Relaxed structures: R3m GeTe(11-20) on I-42d CuGaS2(110)

3 cells of GeTe(11-20) on 2 of CuGaS2(110), with [1-100] along [1-10]; the film is strained by +3.7% and −2.7% in the plane and −0.1% along its normal. The learned potential PET-MAD placed the film on the substrate, for up to three pairs of terminations. DFT then relaxed up to 6 Å on each side of the interface, with the rest of the substrate held and the rest of the film rigid, and the same atoms of each slab alone.

The interface (24 Cu, 24 Ga, 33 Ge, 48 S and 33 Te atoms), relaxed in r2SCAN+rVV10:
162
Lattice="4.3727 6.0972 0 -8.5019 6.0972 0 0 0 57.6" pbc="T T F"
S -3.189 2.337 6.56
S -5.254 8.434 6.56
S -7.486 5.406 6.884
S -1.048 5.406 6.884
Cu -1.369 3.237 7.413
Ga -5.573 6.471 7.405
Ga 0.864 6.471 7.405
Cu -3.434 9.334 7.413
Cu -6.149 8.968 8.581
Cu 0.289 8.968 8.581
S 0.088 2.283 8.792
S -4.242 5.25 8.759
S 2.195 5.25 8.759
Ga -2.126 6.092 8.757
Ga 4.312 6.092 8.757
S -1.976 8.38 8.792
S -3.174 2.287 10.626
Ga -1.013 3.061 10.636
S -7.455 5.346 10.643
S -1.018 5.346 10.643
Cu -5.294 6.093 10.621
Cu 1.143 6.093 10.621
S -5.239 8.384 10.626
Ga -3.078 9.158 10.636
Cu 0 0 12.512
S 0.029 2.285 12.514
Ga -4.251 3.049 12.512
Ga 2.186 3.049 12.512
S -4.22 5.337 12.51
S 2.218 5.337 12.51
Cu -2.065 6.097 12.512
S -2.035 8.382 12.514
S -3.187 2.288 14.389
Cu -1.032 3.049 14.388
S -1.003 5.334 14.386
Ga -5.283 6.097 14.388
Ga 1.154 6.097 14.388
S -5.252 8.385 14.389
Cu -3.097 9.146 14.388
S -3.067 11.431 14.386
Ga 0 0 16.263
S 0.031 2.288 16.262
Cu -4.251 3.049 16.263
Cu 2.186 3.049 16.263
S -4.221 5.334 16.265
S 2.216 5.334 16.265
Ga -2.065 6.097 16.263
S -2.033 8.385 16.262
Ga -1.032 3.049 18.139
S -7.438 5.337 18.141
S -1.001 5.337 18.141
Cu -5.283 6.097 18.139
Cu 1.154 6.097 18.139
S -5.254 8.382 18.137
S 1.183 8.382 18.137
Ga -3.097 9.146 18.139
Cu 0 0 20.015
S 0.029 2.285 20.017
Ga -4.251 3.049 20.015
Ga 2.186 3.049 20.015
S -4.22 5.337 20.013
S 2.218 5.337 20.013
Cu -2.065 6.097 20.015
S -2.035 8.382 20.017
S -3.187 2.288 21.892
Cu -1.032 3.049 21.891
S -1.003 5.334 21.889
Ga -5.283 6.097 21.891
Ga 1.154 6.097 21.891
S -5.252 8.385 21.892
Cu -3.097 9.146 21.891
S -3.067 11.431 21.889
S 0.082 2.267 23.698
S -2.07 8.401 23.739
Cu 0.076 9.159 23.742
S -4.218 5.347 23.788
S 2.231 5.329 23.794
Ga -8.485 6.086 23.776
Ga -2.058 6.123 23.753
Cu -6.265 9.132 23.838
Ga -1.074 3.018 25.501
S -0.947 5.303 25.584
S 1.159 8.375 25.589
S -7.38 5.338 25.659
Cu -5.21 6.126 25.704
Cu 1.219 6.093 25.736
Ga -3.092 9.146 25.662
S -5.273 8.404 25.788
Cu -2.449 6.137 27.003
S -0.164 2.326 27.42
Cu 4.258 6.168 27.353
S -1.921 8.291 27.372
Ga -4.199 3.079 27.503
Ga 1.979 3.084 27.597
S -4.368 5.34 27.71
S 2.22 5.346 27.661
Ge -7.439 5.819 29.815
Ge 1.172 5.65 29.915
Te 1.129 8.399 29.872
Ge -3.239 5.686 30.02
Te 1.437 2.397 30.196
Te -3.301 8.435 30.192
Te 3.407 5.509 31.748
Te -5.41 5.342 31.761
Ge -1.091 8.606 31.832
Ge -5.153 8.78 32.119
Te -1.018 5.415 32.216
Ge -1.092 2.66 32.256
Te -3.199 2.377 34.204
Ge 0.952 5.708 34.226
Te 0.969 2.343 34.281
Ge -7.567 5.716 34.322
Ge -3.129 5.732 34.262
Te -3.065 8.464 34.301
Ge -1.25 2.607 36.291
Te -5.316 5.417 36.29
Te -1.024 5.417 36.29
Te 3.267 5.417 36.29
Ge -5.46 8.704 36.291
Ge -1.169 8.704 36.291
Te -3.211 2.368 38.375
Te 1.081 2.368 38.375
Ge -7.647 5.655 38.377
Ge -3.355 5.655 38.377
Ge 0.936 5.655 38.377
Te -3.129 8.465 38.375
Ge -1.25 2.607 40.462
Te -5.316 5.417 40.461
Te -1.024 5.417 40.461
Te 3.267 5.417 40.461
Ge -5.46 8.704 40.462
Ge -1.169 8.704 40.462
Te -3.211 2.368 42.546
Te 1.081 2.368 42.546
Ge -7.647 5.655 42.548
Ge -3.355 5.655 42.548
Ge 0.936 5.655 42.548
Te -3.129 8.465 42.546
Ge -1.25 2.607 44.633
Te -5.316 5.417 44.632
Te -1.024 5.417 44.632
Te 3.267 5.417 44.632
Ge -5.46 8.704 44.633
Ge -1.169 8.704 44.633
Ge -7.561 5.761 46.592
Ge -3.269 5.761 46.592
Ge 1.022 5.761 46.592
Te -3.225 2.375 46.662
Te 1.066 2.375 46.662
Te -3.144 8.472 46.662
Te -5.268 5.436 48.934
Te -0.976 5.436 48.934
Te 3.315 5.436 48.934
Ge -1.084 2.566 49.123
Ge -5.294 8.663 49.123
Ge -1.003 8.663 49.123
Ge -7.432 5.735 50.737
Ge -3.141 5.735 50.737
Ge 1.151 5.735 50.737
Te -3.194 2.358 50.979
Te 1.097 2.358 50.979
Te -3.113 8.455 50.979

The strained slab of R3m GeTe(11-20) alone (33 Ge and 33 Te atoms), relaxed in r2SCAN+rVV10:
66
Lattice="4.3727 6.0972 0 -8.5019 6.0972 0 0 0 34.56" pbc="T T F"
Te -3.178 2.33 6.865
Te 1.113 2.331 6.864
Te -3.097 8.428 6.866
Ge -7.396 5.756 7.071
Ge -3.105 5.755 7.071
Ge 1.187 5.754 7.07
Ge -1.075 2.547 8.71
Ge -5.286 8.644 8.71
Ge -0.994 8.644 8.71
Te -5.23 5.418 8.879
Te -0.939 5.418 8.879
Te 3.353 5.417 8.879
Te -3.207 2.348 11.075
Te 1.084 2.347 11.075
Te -3.127 8.444 11.074
Ge -7.547 5.748 11.166
Ge -3.255 5.747 11.166
Ge 1.037 5.748 11.166
Ge -1.238 2.594 13.112
Te -5.304 5.404 13.11
Te -1.012 5.404 13.11
Te 3.279 5.404 13.11
Ge -5.449 8.691 13.112
Ge -1.157 8.691 13.112
Te -3.199 2.355 15.196
Te 1.093 2.355 15.196
Ge -7.635 5.643 15.197
Ge -3.343 5.643 15.197
Ge 0.948 5.643 15.197
Te -3.118 8.453 15.196
Ge -1.238 2.594 17.283
Te -5.304 5.404 17.281
Te -1.012 5.404 17.281
Te 3.279 5.404 17.281
Ge -5.449 8.691 17.283
Ge -1.157 8.691 17.283
Te -3.199 2.355 19.367
Te 1.093 2.355 19.367
Ge -7.635 5.643 19.368
Ge -3.343 5.643 19.368
Ge 0.948 5.643 19.368
Te -3.118 8.453 19.367
Ge -1.238 2.594 21.454
Te -5.304 5.404 21.452
Te -1.012 5.404 21.452
Te 3.279 5.404 21.452
Ge -5.449 8.691 21.454
Ge -1.157 8.691 21.454
Ge -7.549 5.748 23.412
Ge -3.257 5.748 23.412
Ge 1.034 5.748 23.412
Te -3.214 2.362 23.482
Te 1.078 2.362 23.482
Te -3.132 8.459 23.482
Te -5.256 5.424 25.754
Te -0.964 5.424 25.754
Te 3.327 5.424 25.754
Ge -1.072 2.553 25.943
Ge -5.282 8.65 25.943
Ge -0.991 8.65 25.943
Ge -7.42 5.723 27.557
Ge -3.129 5.723 27.557
Ge 1.163 5.723 27.557
Te -3.182 2.345 27.799
Te 1.109 2.345 27.799
Te -3.101 8.442 27.799
